Relaxed structures: amorphous SiO2/HfO2 with an oxide layer of 50% Al and 50% Li

Each slab has the added oxide between SiO2 below and HfO2 above. Learned potentials melted, quenched and relaxed it. DFT then relaxed only its middle, for up to 12 steps.

A slab (Al4Hf24Li4O104Si24), relaxed in r2SCAN:
160
Lattice="10.5 0 0 0 10.5 0 0 0 28" pbc="T T F"
O 0.076 7.246 5.131
O 2.615 6.814 5.307
O 3.907 4.44 5.712
O 7.717 6.801 5.66
O 5.443 2.107 5.798
O 6.523 4.466 5.849
O 1.752 9.341 5.773
O 5.176 6.732 5.949
Si 1.427 7.761 5.883
O 3.986 0.092 5.957
Si 3.738 6.014 6.14
Si 9.23 7.217 6.06
O 6.92 10.473 6.143
O 9.103 8.836 6.246
Si 5.208 3.607 6.275
Si 6.545 5.991 6.416
Si 5.449 0.635 6.477
Si 2.524 10.424 6.705
O 1.488 1.186 6.931
Si 8.323 10.082 6.914
O 9.348 0.839 7.116
O 10.342 3.313 7.145
O 9.539 5.99 7.105
O 1.266 7.563 7.5
Si 0.108 1.765 7.625
O 3.376 6.123 7.725
O 5.057 3.62 7.891
Si 10.142 4.735 7.925
O 5.37 0.556 8.097
O 6.45 5.825 8.067
O 2.964 9.984 8.224
O 7.96 9.428 8.34
O 1.083 5.178 8.536
Si 2.001 6.512 8.496
O 9.11 4.407 9.049
Si 5.653 4.68 8.954
Li 0.937 8.975 8.957
Si 4.172 0.146 9.102
O 0.304 1.835 9.192
O 9.907 8.29 9.707
Si 8.703 9.314 9.828
O 6.775 3.927 9.874
O 2.238 7.312 9.861
O 4.497 5.139 9.996
O 3.287 1.164 10.06
O 4.747 9.494 10.095
O 9.143 0.309 10.334
Si 8.295 4.231 10.421
Si 9.979 1.65 10.583
O 1.598 9.674 10.696
O 9.006 2.847 11.033
Li 9.729 6.901 11.058
O 7.729 8.858 11.07
Si 2.187 0.649 11.183
Si 1.952 8.16 11.243
O 8.462 5.539 11.282
O 5.337 7.16 11.339
O 0.816 1.498 11.543
Si 4.622 5.671 11.532
Si 4.809 8.695 11.512
Li 7.172 6.568 11.997
O 0.906 7.343 12.128
O 3.312 8.413 12.079
O 5.83 4.905 12.285
O 3.236 5.59 12.332
O 2.942 0.507 12.585
Si 7.377 9.249 12.642
O 5.748 9.478 12.559
O 10.404 4.861 13.334
O 8.154 10.49 13.307
Hf 1.572 5.898 13.486
O 7.651 7.865 13.453
O 7.739 3.804 13.678
Si 6.218 4.433 13.803
Al 2.074 0.683 14.025
O 5.094 3.396 14.278
Si 9.217 4.231 14.263
O 0.657 10.367 14.461
O 6.154 5.769 14.718
O 2.335 2.166 14.761
O 9.958 2.813 14.82
Hf 9.349 0.496 14.855
O 1.543 7.069 15.023
Al 3.62 3.321 15.142
O 2.262 4.548 15.103
O 8.853 5.354 15.388
Hf 7.369 7.226 15.389
Al 1.038 3.12 15.791
Li 0.397 8.531 15.779
O 8.954 9.298 15.89
O 6.255 8.512 16.247
O 9.439 1.071 16.765
O 4.038 3.222 16.826
O 0.406 4.457 16.818
Hf 1.739 5.986 16.759
O 4.236 0.31 16.935
O 7.233 3.528 17.139
O 3.821 5.964 17.096
O 10.421 6.938 17.143
O 1.516 2.208 17.217
O 7.173 6.077 17.161
O 7.235 0.222 17.331
Al 5.646 9.862 17.441
Hf 5.473 4.529 17.527
Hf 8.965 4.741 17.494
Si 8.86 10.059 17.534
O 2.184 8.19 17.831
O 0.079 9.822 17.931
Hf 3.782 1.623 18.308
O 8.562 8.592 18.38
Hf 0.248 1.431 18.509
Hf 7.265 1.971 18.585
O 9.216 3.044 18.595
O 5.37 8.473 18.612
Hf 3.718 7.246 18.66
Hf 7.093 7.316 18.724
Hf 0.331 7.939 18.721
O 5.434 3.079 18.858
O 1.893 6.064 19.019
O 5.489 0.608 19.077
O 8.834 0.55 19.115
O 5.449 5.875 19.109
O 8.808 5.934 19.113
O 2.076 0.741 19.169
O 0.2 1.839 20.744
O 3.69 1.839 20.744
O 7.197 1.835 20.742
O 0.203 7.087 20.725
O 3.686 7.087 20.727
O 7.196 7.081 20.723
O 0.198 4.557 20.937
O 3.698 4.558 20.937
O 7.198 4.553 20.928
O 0.201 9.811 20.927
O 3.696 9.812 20.927
O 7.198 9.807 20.921
Hf 1.948 0.43 21.225
Hf 5.448 0.425 21.22
Hf 8.95 0.424 21.22
Hf 1.948 5.675 21.216
Hf 5.449 5.669 21.211
Hf 8.948 5.668 21.211
Hf 0.198 3.088 22.332
Hf 3.698 3.088 22.331
Hf 7.198 3.086 22.328
Hf 0.2 8.335 22.312
Hf 3.696 8.336 22.313
Hf 7.198 8.333 22.307
O 1.947 1.792 22.707
O 5.448 1.79 22.697
O 8.948 1.788 22.7
O 5.451 4.234 22.75
O 8.944 4.233 22.749
O 1.947 7.042 22.691
O 5.446 7.04 22.678
O 8.949 7.037 22.679
O 1.948 9.485 22.744
O 5.45 9.48 22.739
O 8.947 9.478 22.737
O 1.948 4.237 22.75

A slab (Al4Hf24Li4O104Si24), relaxed in r2SCAN:
160
Lattice="10.5 0 0 0 10.5 0 0 0 28" pbc="T T F"
O 3.533 9.895 5.295
O 1.272 0.677 5.384
O 3.287 2.171 5.351
O 3.229 7.18 5.645
O 9.991 2.781 5.738
Si 2.821 0.724 5.898
O 2.45 4.68 5.862
O 5.011 3.895 6.039
O 9.232 0.253 6.087
Si 0.002 1.269 6.145
O 7.404 2.807 6.194
Si 3.462 3.5 6.258
Si 3.416 8.642 6.326
Si 2.376 6.126 6.556
Si 8.826 3.444 6.666
O 0.836 6.633 6.718
O 8.62 5.064 6.765
Si 6.089 3.212 7.042
O 1.993 8.897 7.122
O 7.237 9.408 7.213
O 4.726 8.61 7.259
Si 8.752 9.887 7.387
O 3.221 0.674 7.504
O 6.768 6.92 7.458
Si 0.744 7.982 7.648
O 9.786 8.64 7.559
O 0.48 1.343 7.705
O 5.498 1.942 7.864
O 3.233 3.182 7.857
Si 7.53 5.58 7.881
Si 6.188 8.374 7.877
O 6.457 4.384 8.093
O 3.021 6.167 8.071
O 9.069 2.975 8.208
Si 3.953 1.817 8.406
O 8.807 0.345 8.706
Si 9.789 1.639 8.765
O 1.169 7.689 9.182
O 8.306 5.716 9.302
Si 2.549 6.875 9.493
O 6.14 8.478 9.499
O 3.763 1.539 9.943
O 3.772 7.689 10.167
O 10.324 1.696 10.288
O 7.784 3.404 10.609
Si 8.565 4.855 10.653
O 2.054 5.905 10.691
Si 5.221 8.167 10.818
O 10.216 4.722 10.871
O 4.237 3.973 11.087
Si 4.172 2.434 11.246
Li 1.043 2.897 11.484
Si 9.727 0.903 11.64
Li 4.269 5.659 11.552
O 8.104 1.072 11.721
O 5.646 1.802 11.685
Si 7.167 2.394 11.723
Si 0.744 5.74 11.662
O 10.069 9.857 11.704
O 5.691 6.915 11.754
O 5.128 9.461 11.782
O 8.089 5.597 11.948
O 2.918 1.943 12.253
O 0.108 7.04 12.342
O 10.411 1.895 12.736
Al 9.6 8.497 12.734
O 1.471 4.728 12.771
Al 7.114 6.683 12.839
O 7.873 8.227 12.967
O 7.217 3.119 13.149
Hf 5.521 10.072 13.632
Si 3.057 2.015 13.88
O 3.513 6.215 13.899
Si 2.537 4.898 14.003
O 3.475 3.582 14.127
O 4.164 0.897 14.262
Si 7.737 4.067 14.306
O 9.942 9.184 14.338
Al 10.363 2.419 14.401
O 7.204 5.612 14.37
O 9.39 3.978 14.472
O 4.951 8.392 14.491
O 1.661 1.77 14.749
Li 1.139 9.762 14.726
O 7.052 0.141 14.774
Si 3.708 7.475 14.95
Li 10.213 5.731 15.056
O 2.364 8.353 15.131
Al 8.745 10.153 15.076
O 9.287 1.382 15.284
O 1.597 5.074 15.282
O 7.033 3.428 15.688
O 3.933 6.913 16.526
Hf 7.744 1.604 16.749
O 9.121 6.328 16.661
O 0.938 10.207 16.725
O 0.948 3.078 16.936
O 3.462 3.175 16.907
O 8.505 10.167 16.862
O 3.526 10.249 16.994
Hf 7.753 4.991 17.059
Hf 2.113 1.385 17.164
O 8.779 3.278 17.219
O 1.298 6.717 17.232
Hf 2.123 8.569 17.203
Hf 2.018 4.816 17.257
O 5.927 1.515 17.826
O 5.893 5.056 17.939
O 5.876 8.513 18.169
Hf 4.724 3.239 18.355
Hf 10.063 6.769 18.432
Hf 4.842 6.862 18.37
Hf 9.872 10.08 18.382
Hf 4.878 10.224 18.402
Hf 10.2 3.022 18.55
O 0.774 1.286 18.694
O 0.615 4.857 18.718
O 0.701 8.567 18.66
O 8.659 1.394 18.797
O 3.466 5.002 18.804
O 3.423 8.396 18.848
O 3.491 1.522 18.869
O 8.524 5.151 18.914
O 8.753 8.398 18.929
O 4.564 3.216 20.512
O 9.817 3.21 20.528
O 4.565 6.717 20.508
O 9.816 6.712 20.529
O 4.563 10.218 20.511
O 9.815 10.209 20.526
O 2.039 3.216 20.71
O 7.29 3.218 20.717
O 2.036 6.715 20.705
O 7.293 6.72 20.717
O 2.036 10.213 20.707
O 7.289 10.222 20.718
Hf 3.156 1.465 20.993
Hf 8.407 1.468 21.012
Hf 3.155 4.967 20.992
Hf 8.408 4.968 21.013
Hf 3.155 8.465 20.99
Hf 8.407 8.471 21.011
Hf 0.576 3.212 22.107
Hf 5.817 3.219 22.1
Hf 0.575 6.713 22.107
Hf 5.817 6.72 22.097
Hf 0.574 10.211 22.105
Hf 5.815 10.22 22.1
O 1.726 1.462 22.524
O 4.526 1.472 22.468
O 6.967 1.472 22.535
O 9.784 1.462 22.481
O 1.722 4.966 22.525
O 4.524 4.972 22.466
O 6.964 4.97 22.529
O 9.78 4.961 22.485
O 1.724 8.46 22.525
O 4.524 8.47 22.464
O 6.964 8.471 22.53
O 9.78 8.469 22.484

A slab (Al4Hf24Li4O104Si24), relaxed in r2SCAN:
160
Lattice="10.5 0 0 0 10.5 0 0 0 28" pbc="T T F"
O 6.418 1.572 5.364
O 6.151 4.342 5.39
O 4.098 6.416 5.365
O 1.29 6.825 5.41
O 8.534 3.008 5.537
O 9.166 7.465 5.51
O 7.341 9.453 5.671
O 0.769 2.7 5.936
Si 6.956 3.012 5.934
O 6.619 6.899 5.942
O 4.811 10.078 5.929
O 10.021 4.987 5.999
Si 5.498 5.743 5.998
Si 6.309 0.128 6.124
Si 10.364 6.546 6.14
Si 2.75 7.057 6.104
Si 7.791 7.989 6.224
Si 9.867 3.431 6.345
O 2.774 8.665 6.335
O 2.642 0.963 6.394
Si 3.431 10.082 6.758
Si 2.055 2.389 6.893
O 3.116 3.634 6.913
O 5.06 5.32 7.504
O 2.64 6.227 7.498
O 6.863 2.955 7.567
O 6.517 0.387 7.709
O 10.346 6.828 7.751
O 8.091 8.083 7.832
O 9.66 3.035 7.92
Si 3.524 4.917 7.857
O 3.594 10.123 8.365
O 1.585 2.335 8.451
Si 6.589 1.735 8.594
Si 9.029 7.041 8.671
O 8.13 5.674 8.845
Si 0.246 3.022 9.125
Li 1.54 6.188 9.098
O 5.068 1.715 9.265
O 3.436 4.761 9.452
O 0.726 4.492 9.64
Si 4.271 0.336 9.678
O 7.683 1.399 9.697
O 9.59 7.926 9.884
O 5.936 5.359 10.007
Li 5.757 7.395 10.164
O 9.883 2.474 10.354
Si 7.631 5.308 10.449
O 5.356 9.821 10.411
O 3.074 0.566 10.723
Si 4.479 5.212 10.69
Si 8.338 2.348 10.819
O 7.492 3.704 10.755
O 1.053 6.603 10.925
O 1.14 9.307 10.909
Si 0.217 8.005 11.037
O 4.09 6.763 11.068
Si 0.357 5.082 11.177
O 9.278 5.277 11.188
O 7.352 6.734 11.335
Si 1.814 0.099 11.652
O 0.884 1.371 11.868
O 4.31 4.275 11.979
Si 5.575 9.83 12.064
O 8.131 1.72 12.284
O 1.107 4.266 12.344
O 10.013 8.046 12.418
O 6.931 9.003 12.389
O 4.342 9.041 12.734
O 5.343 0.748 12.764
Al 4.08 7.326 12.752
Si 7.013 7.396 12.79
O 2.278 10.3 13.186
O 5.648 6.804 13.376
Hf 1.212 2.481 13.5
O 3.216 2.27 13.628
Al 4.465 3.596 13.569
O 2.611 7.146 13.644
Al 3.83 0.497 13.716
Si 7.628 2.424 13.681
O 6.089 2.939 13.888
O 8.656 3.663 13.909
O 8.165 7.22 13.919
Si 9.755 7.433 13.863
O 10.488 6.019 14.094
Li 1.739 8.985 14.39
Li 9.383 10.499 14.607
Hf 2.104 5.592 14.721
O 7.713 1.234 14.798
O 0.274 1.311 14.792
O 10.366 8.55 14.838
O 3.903 4.681 14.927
O 0.954 3.919 15.043
O 4.251 0.337 15.426
Hf 9.463 4.656 15.398
Hf 5.998 1.199 15.905
O 7.57 4.844 16.311
O 1.551 9.752 16.311
O 1.844 6.554 16.458
O 9.513 6.556 16.517
O 5.252 2.884 16.636
O 9.509 2.989 16.605
O 4.827 6.856 16.627
O 6.398 9.784 16.61
O 9.44 10.076 16.642
Hf 0.158 1.263 16.795
Hf 5.442 4.777 16.822
Hf 0.184 8.223 16.889
Al 5.637 8.32 17.163
O 7.023 1.377 17.751
Hf 2.635 10.027 17.905
O 1.762 1.255 17.976
Hf 8.161 6.286 18.037
Hf 3.172 6.78 17.974
Hf 8.007 10.016 18.026
Hf 8.109 3.147 18.09
O 7.029 8.002 18.133
O 4.043 5.032 18.319
O 4.266 8.637 18.291
O 1.69 8.306 18.367
O 9.402 1.341 18.528
O 6.698 4.784 18.489
O 9.463 8.339 18.501
O 9.402 4.78 18.568
O 3.047 3.111 20.135
O 8.297 3.111 20.137
O 3.047 6.613 20.135
O 8.297 6.612 20.137
O 3.048 10.111 20.134
O 8.297 10.11 20.136
O 0.324 3.108 20.337
O 5.576 3.11 20.333
O 0.325 6.608 20.335
O 5.576 6.609 20.332
O 0.326 10.109 20.334
O 5.575 10.111 20.331
Hf 4.464 1.361 20.619
Hf 9.714 1.357 20.622
Hf 4.464 4.861 20.618
Hf 9.713 4.858 20.623
Hf 4.463 8.36 20.617
Hf 9.713 8.358 20.622
Hf 1.8 3.108 21.722
Hf 7.049 3.109 21.722
Hf 1.801 6.607 21.722
Hf 7.05 6.609 21.722
Hf 1.802 10.107 21.721
Hf 7.049 10.11 21.721
O 0.655 1.357 22.147
O 3.097 1.36 22.091
O 5.904 1.361 22.144
O 8.346 1.359 22.095
O 0.655 4.858 22.15
O 3.096 4.86 22.09
O 5.904 4.861 22.145
O 8.345 4.861 22.096
O 0.657 8.358 22.147
O 3.097 8.361 22.093
O 5.905 8.361 22.144
O 8.346 8.36 22.096

A slab (Al4Hf24Li4O104Si24), relaxed in r2SCAN:
160
Lattice="10.5 0 0 0 10.5 0 0 0 28" pbc="T T F"
O 2.559 4.74 5.328
O 4.433 6.752 5.341
O 5.259 4.156 5.397
O 10.474 4.151 5.665
Si 4.066 5.213 5.775
O 2.59 8.597 5.774
O 5.133 9.379 5.837
O 5.955 1.586 5.882
O 7.864 3.404 6.075
O 10.284 9.016 6.052
Si 4.122 8.143 6.18
Si 6.244 3.152 6.262
Si 1.242 4.993 6.279
O 0.971 6.608 6.311
O 7.634 10.082 6.339
Si 6.064 0.06 6.496
Si 1.165 8.214 6.482
Si 9.262 3.897 6.739
Si 8.955 9.348 6.978
O 3.843 5.244 7.374
O 9.126 5.378 7.381
O 8.441 7.936 7.552
O 5.896 3.523 7.808
O 1.379 4.453 7.831
O 4.256 7.725 7.779
O 5.434 0.229 7.995
O 9.848 2.943 7.954
O 1.408 8.662 8.015
O 6.817 6.023 8.155
Si 8.358 6.497 8.231
O 9.446 10.3 8.192
Si 3.867 6.323 8.568
Si 0.545 3.571 8.928
Si 6.134 4.733 8.869
Li 7.056 2.3 9.339
Si 2.281 8.454 9.355
O 3.454 9.564 9.353
Si 4.698 0.075 9.458
O 2.645 6.867 9.457
O 4.842 5.508 9.558
O 1.644 2.578 9.652
O 8.836 6.592 9.699
O 4.147 1.565 9.842
Si 9.244 10.485 9.812
O 6.92 3.997 10.017
O 0 4.593 10.06
O 8.284 1.213 10.315
O 0.196 0.374 10.364
O 8.944 9.025 10.469
O 5.751 9.995 10.564
Si 2.807 2.04 10.703
O 1.563 8.683 10.792
Si 8.48 7.546 10.943
O 6.882 7.676 11.263
Si 1.167 10.141 11.401
O 2.419 0.638 11.465
Si 9.91 5.037 11.531
O 8.825 3.883 11.839
Li 6.892 4.231 11.811
Si 6.243 9.088 11.846
Al 8.437 2.16 11.893
O 3.107 3.011 11.94
O 9.285 6.564 11.946
O 0.707 5.111 12.523
O 7.562 9.697 12.616
O 6.842 2.319 12.714
O 9.622 1.446 12.883
Li 3.324 8.251 12.878
O 5.085 8.913 12.944
O 0.649 9.82 12.882
Si 10.388 0.424 13.839
Hf 3.061 3.306 13.955
O 3.601 5.106 14.005
Si 0.347 5.119 14.12
Si 6.42 1.996 14.25
Si 7.751 9.735 14.237
O 9.269 5.146 14.265
O 6.653 0.401 14.637
O 4.847 2.29 14.608
O 1.04 3.726 14.604
O 3.452 7.861 14.699
O 9.257 10.061 14.651
O 0.938 1.126 14.797
O 1.11 6.345 14.942
O 7.186 8.438 15.016
Al 2.932 6.263 15.086
O 7.441 2.829 15.229
Hf 5.106 8.828 15.2
Al 8.283 4.43 15.452
O 2.855 3.111 15.997
O 7.06 5.408 16.147
Hf 0.883 2.401 16.402
O 4.573 10.185 16.509
O 9.447 3.605 16.561
O 5.396 7.515 16.705
O 2.844 5.986 16.829
Hf 4.192 1.879 16.923
O 9.504 6.208 16.874
Hf 0.839 7.118 17.047
O 9.741 1.12 17.111
Hf 7.564 7.056 17.096
O 2.323 1.053 17.153
O 6.184 1.448 17.205
Hf 8.025 2.173 17.327
O 10.303 8.712 17.324
O 2.439 8.321 17.585
Al 4.029 7.456 17.876
O 7.58 9.017 17.878
O 0.979 3.674 18.107
O 4.291 3.462 18.187
Hf 9.558 4.812 18.418
Hf 9.554 10.108 18.448
Hf 6.005 10.172 18.436
Hf 2.788 4.665 18.459
Hf 2.696 10.097 18.503
O 7.968 3.562 18.661
O 0.824 6.155 18.831
O 4.515 8.867 18.849
O 4.281 0.904 18.908
Li 6.063 4.163 18.897
O 7.94 6.232 18.868
O 7.868 0.804 18.956
O 4.16 6.122 18.989
O 0.845 0.311 19.054
O 2.593 4.884 20.59
O 6.095 4.885 20.59
O 9.596 4.884 20.588
O 2.595 10.133 20.591
O 6.093 10.134 20.591
O 9.597 10.134 20.592
O 2.595 2.159 20.783
O 6.095 2.16 20.785
O 9.592 2.16 20.783
O 2.594 7.411 20.781
O 6.095 7.411 20.785
O 9.594 7.41 20.783
Hf 0.843 1.045 21.073
Hf 4.344 1.044 21.074
Hf 7.843 1.045 21.074
Hf 0.843 6.295 21.072
Hf 4.344 6.296 21.072
Hf 7.844 6.296 21.072
Hf 2.595 3.631 22.172
Hf 6.095 3.631 22.173
Hf 9.594 3.631 22.173
Hf 2.594 8.88 22.174
Hf 6.095 8.881 22.175
Hf 9.595 8.881 22.175
O 0.843 4.925 22.546
O 4.343 4.925 22.546
O 7.846 4.924 22.546
O 0.845 10.175 22.548
O 4.344 10.175 22.549
O 7.844 10.174 22.548
O 0.843 2.484 22.596
O 4.344 2.484 22.599
O 7.844 2.483 22.601
O 0.845 7.733 22.597
O 4.343 7.733 22.598
O 7.845 7.732 22.6

A slab (Al4Hf24Li4O104Si24), relaxed in r2SCAN:
160
Lattice="10.5 0 0 0 10.5 0 0 0 28" pbc="T T F"
O 8.712 0.802 5.343
O 3.571 0.845 5.51
O 0.924 1.578 5.457
O 3.072 6.178 5.499
O 9.361 3.34 5.585
O 2.744 3.464 5.599
O 6.132 10.405 5.741
O 8.337 8.736 5.784
Si 9.87 1.815 5.922
O 0.664 5.128 5.906
Si 2.43 1.911 6.027
O 8.807 6.131 5.994
O 4.128 8.732 5.969
Si 2.249 4.91 6.147
Si 7.721 10.218 6.086
Si 9.651 4.77 6.329
Si 4.583 10.281 6.268
Si 3.612 7.319 6.555
Si 8.448 7.494 6.825
O 4.711 6.505 7.433
O 9.931 1.533 7.526
O 7.008 7.413 7.518
O 2.352 7.602 7.564
O 2.51 1.845 7.654
O 7.852 10.403 7.699
O 2.392 4.998 7.772
O 4.439 0.126 7.871
O 9.295 4.494 7.901
O 9.434 7.773 8.102
O 7.606 2.42 8.195
O 6.715 4.896 8.283
Si 6.062 6.389 8.293
Si 8.604 1.15 8.38
Si 2.115 6.365 8.603
Si 3.667 1.329 8.672
Si 7.96 3.932 8.653
O 4.771 2.489 9.049
O 0.577 6.086 9.011
Si 10.111 7.274 9.488
O 5.886 6.97 9.774
O 2.884 0.677 9.943
O 8.895 0.781 9.902
O 2.762 6.788 10.063
O 8.382 3.993 10.2
O 0.633 8.278 10.306
Si 4.543 3.23 10.533
O 4.583 4.856 10.494
O 9.012 6.625 10.524
O 2.999 2.929 11.035
Si 5.513 6.053 11.034
O 0.545 1.524 11.096
Si 2.174 1.506 11.153
Si 8.456 5.268 11.208
Si 1.885 7.602 11.212
Si 9.522 0.965 11.378
O 5.745 2.789 11.504
O 6.875 5.398 11.63
O 2.986 8.628 11.992
O 9.464 9.947 12.081
O 5.002 7.029 12.187
O 8.595 1.907 12.301
O 1.21 6.862 12.453
O 2.522 0.89 12.589
O 9.03 4.722 12.58
Si 4.414 8.412 12.789
Hf 7.109 3.24 12.879
O 5.382 9.687 13.022
Li 10.238 6.021 13.078
Si 9.019 9.302 13.5
O 8.121 7.973 13.701
Li 1.547 8.201 13.778
O 5.67 4.56 13.934
O 6.189 1.886 14.005
Si 2.071 1.338 14.092
O 8.12 0.016 14.222
Al 6.285 0.183 14.179
O 0.458 1.42 14.195
Li 4.627 2.88 14.282
O 4.204 7.889 14.35
O 10.358 9.086 14.41
O 2.827 2.655 14.563
Al 9.333 1.319 14.745
O 8.62 2.959 14.745
Li 1.932 4.197 14.698
O 2.639 0.05 14.936
O 8.789 5.658 15.127
Hf 4.765 5.788 15.123
O 2.788 5.702 15.293
Al 7.935 7.171 15.264
Si 9.265 4.206 15.524
O 0.382 4.117 15.811
O 1.944 8.248 15.788
Hf 3.733 9.253 15.812
O 5.645 10.308 15.851
O 6.326 6.95 16.041
O 9.531 0.558 16.384
Hf 0.213 9.085 16.404
O 8.823 8.03 16.545
O 4.858 4.375 16.628
Al 2.217 6.649 16.71
O 8.895 3.907 17.103
O 3.921 7.364 17.068
O 0.567 7.198 17.404
O 3.78 10.425 17.532
Hf 0.553 3.912 17.825
O 1.125 10.365 17.751
Hf 5.807 0.398 17.869
O 2.181 5.155 17.861
O 2.143 2.638 18.048
O 7.46 9.936 17.97
Hf 5.657 7.186 18.053
Hf 3.828 3.965 18.196
Hf 9.017 0.539 18.297
Hf 9.276 7.211 18.34
O 7.301 2.029 18.362
O 7.469 6.011 18.405
Hf 2.506 0.793 18.66
Hf 7.848 3.966 18.707
O 4.629 2.06 18.845
O 10.062 2.318 18.907
O 9.993 5.333 18.932
O 5.344 9.011 18.881
O 9.798 9.115 18.872
O 4.903 5.545 18.96
O 3.532 0.365 20.534
O 8.785 0.359 20.532
O 3.533 3.852 20.525
O 8.787 3.871 20.524
O 3.538 7.342 20.53
O 8.79 7.37 20.523
O 0.811 0.361 20.738
O 6.057 0.362 20.728
O 0.81 3.864 20.726
O 6.062 3.861 20.712
O 0.817 7.364 20.723
O 6.064 7.358 20.714
Hf 4.941 2.113 21.014
Hf 10.198 2.114 21.017
Hf 4.942 5.608 21.008
Hf 10.198 5.616 21.01
Hf 4.949 9.107 21.012
Hf 10.198 9.111 21.021
Hf 2.283 0.359 22.122
Hf 7.529 0.363 22.113
Hf 2.282 3.86 22.113
Hf 7.526 3.866 22.104
Hf 2.281 7.356 22.115
Hf 7.532 7.361 22.105
O 1.131 2.114 22.547
O 3.572 2.112 22.49
O 6.379 2.119 22.537
O 8.818 2.12 22.479
O 1.128 5.614 22.542
O 3.571 5.599 22.485
O 6.377 5.612 22.534
O 8.818 5.62 22.475
O 3.573 9.103 22.479
O 6.382 9.109 22.536
O 8.821 9.112 22.488
O 1.133 9.106 22.552

A slab (Al4Hf24Li4O104Si24), relaxed in r2SCAN:
160
Lattice="10.5 0 0 0 10.5 0 0 0 28" pbc="T T F"
O 4.519 5.859 5.268
O 6.736 7.377 5.407
O 4.384 8.617 5.369
O 4.951 3.143 5.602
O 8.844 5.83 5.745
O 5.227 0.574 5.804
Si 5.155 7.275 5.791
O 8.979 3.137 5.944
O 2.621 10.382 6.056
O 0.638 4.596 6.201
Si 4.517 4.554 6.259
Si 8.043 7.101 6.341
Si 4.161 9.939 6.276
O 9.036 8.365 6.403
O 8.569 0.456 6.45
O 1.422 2.11 6.511
Si 9.541 4.578 6.46
Si 5.426 1.963 6.619
Si 8.461 1.982 6.966
O 3.075 4.313 6.952
Si 1.598 0.597 7.092
Si 1.624 3.633 7.066
O 6.899 2.22 7.185
Si 9.264 9.726 7.24
O 0.322 10.137 7.285
O 5.689 4.797 7.366
O 5.017 7.252 7.417
O 7.51 6.721 7.839
O 4.37 9.854 7.915
O 4.508 1.939 7.973
O 9.303 4.631 8.094
Si 6.006 6.187 8.138
O 9.339 2.092 8.347
O 2.257 0.732 8.571
O 1.1 3.578 8.619
O 8.564 9.489 8.707
Si 3.866 0.668 8.757
Si 10.008 3.449 8.979
Li 3.916 7.983 9.025
O 5.798 6.331 9.724
O 0.156 8.175 9.917
Si 9.144 8.748 10.059
O 4.159 0.709 10.326
O 2.77 7.33 10.285
O 9.683 3.527 10.54
O 8.04 7.658 10.514
Si 1.572 8.252 10.804
O 2.096 9.795 10.806
Si 6.921 6.579 10.969
O 7.323 1.552 11.057
O 7.71 5.16 11.051
O 9.165 9.985 11.094
Li 4.064 6.42 11.522
Si 3.135 0.254 11.578
Si 8.853 4.262 11.73
Si 7.952 0.213 11.829
O 6.676 9.726 12.057
Si 6.633 2.513 12.2
O 5.959 6.946 12.188
O 2.373 1.434 12.343
O 1.141 8.012 12.335
O 5.662 3.746 12.398
O 9.858 5.151 12.583
O 4.149 9.894 12.561
O 8.128 3.176 12.768
O 5.674 1.449 13.027
Si 5.598 10.312 13.143
O 8.45 0.583 13.303
O 1.809 5.114 13.404
Si 0.314 4.689 13.821
O 4.387 5.502 13.788
Si 1.511 8.507 13.841
O 0.186 3.072 14.015
O 2.049 9.991 14.129
O 7.936 7.379 14.214
Hf 1.812 1.494 14.299
Hf 6.069 6.783 14.333
O 2.673 7.445 14.28
Si 2.905 5.843 14.373
Hf 5.118 3.466 14.491
O 0.048 8.42 14.548
Li 8.03 9.405 14.616
O 6.06 9.929 14.645
Hf 8.859 1.953 14.717
O 3.426 2.553 14.668
O 6.686 5.023 14.989
O 10.485 0.827 15.085
O 10.244 5.531 15.108
Al 9.431 7.159 15.07
O 6.732 2.242 15.163
O 2.883 5.237 15.805
O 5.279 7.483 16.012
O 8.272 0.47 16.094
Al 6.397 0.606 16.069
O 8.996 8.26 16.435
O 8.859 3.189 16.5
Hf 0.073 9.828 16.498
O 1.565 8.544 16.617
O 4.691 0.839 16.686
O 1.237 3.371 16.682
O 5.171 3.711 16.662
O 1.861 0.65 16.755
Li 3.263 9.909 16.786
Hf 7.118 4.524 16.919
Al 10.268 4.42 17.131
O 8.894 5.586 17.323
Al 2.567 4.648 17.389
O 1.003 5.561 17.778
O 6.725 0.928 17.934
Hf 5.072 2.227 18.02
O 6.599 6.048 18.043
Hf 5.026 7.348 18.006
O 10.165 0.64 18.1
Hf 8.509 1.772 18.099
Hf 1.33 1.97 18.084
O 3.455 6.044 18.177
Hf 1.73 7.379 18.166
Hf 8.397 7.386 18.151
O 3.151 3.165 18.481
O 6.914 3.295 18.573
O 10.163 3.253 18.637
O 10.297 8.3 18.616
O 6.768 8.515 18.571
O 3.423 8.622 18.555
O 1.545 7.324 20.228
O 5.038 7.32 20.233
O 8.537 7.321 20.229
O 1.549 2.068 20.253
O 5.041 2.066 20.255
O 8.536 2.066 20.255
O 1.545 4.595 20.438
O 5.041 4.593 20.449
O 8.541 4.592 20.444
O 5.05 9.849 20.43
O 8.545 9.85 20.427
O 1.548 9.851 20.427
Hf 3.292 3.477 20.741
Hf 6.79 3.478 20.742
Hf 10.294 3.48 20.736
Hf 3.297 8.732 20.708
Hf 6.796 8.731 20.711
Hf 10.296 8.735 20.707
Hf 1.548 0.81 21.831
Hf 5.048 0.81 21.834
Hf 8.546 0.81 21.832
Hf 1.544 6.073 21.817
Hf 5.041 6.073 21.825
Hf 8.543 6.072 21.82
O 3.294 2.104 22.215
O 6.79 2.107 22.216
O 10.295 2.106 22.206
O 3.29 7.364 22.186
O 6.79 7.365 22.187
O 10.292 7.364 22.179
O 3.299 10.161 22.245
O 10.297 10.162 22.245
O 3.289 4.922 22.261
O 6.793 4.925 22.259
O 10.295 4.925 22.253
O 6.8 10.162 22.25
